Relaxed surfaces of HgWN2 (P63/mmc)

Miller indices refer to the conventional cell with roughly a = 3.0 Å, c = 13.5 Å. A slab's termination, or an adsorbate's site, needn't be the most stable one. Unless it was free, the lattice is the bulk crystal's, which may come from another functional.

A (0001) slab (2 Hg, 4 N and 2 W atoms), relaxed in r2SCAN with the first 3 atoms held:
8
Lattice="2.9748 0 0 -1.4874 2.5762 0 0 0 25.847" pbc="T T F"
W 0 1.717 10.676
N 0 0 11.866
Hg 0 0 13.981
Hg 0 0 7.164
N 0 0 9.543
N 0 0 16.064
W 1.487 0.859 17.322
N 0 0 18.36

A (0001) slab (4 Hg, 8 N and 4 W atoms), relaxed in r2SCAN:
16
Lattice="2.9748 0 0 0 5.1524 0 0 0 27.9624" pbc="T T F"
Hg 0 4.366 7.267
N 0 0.013 9.57
N 1.487 2.624 9.582
W 0 1.718 10.644
W 1.487 4.29 10.686
N 0 0.001 11.903
N 1.487 2.567 11.902
Hg 0 0.003 13.983
Hg 1.487 2.573 13.979
N 0 0.009 16.06
N 1.487 2.576 16.059
W 1.487 0.858 17.318
W 0 3.439 17.276
N 1.487 2.563 18.393
N 0 5.105 18.381
Hg 1.487 3.363 20.695
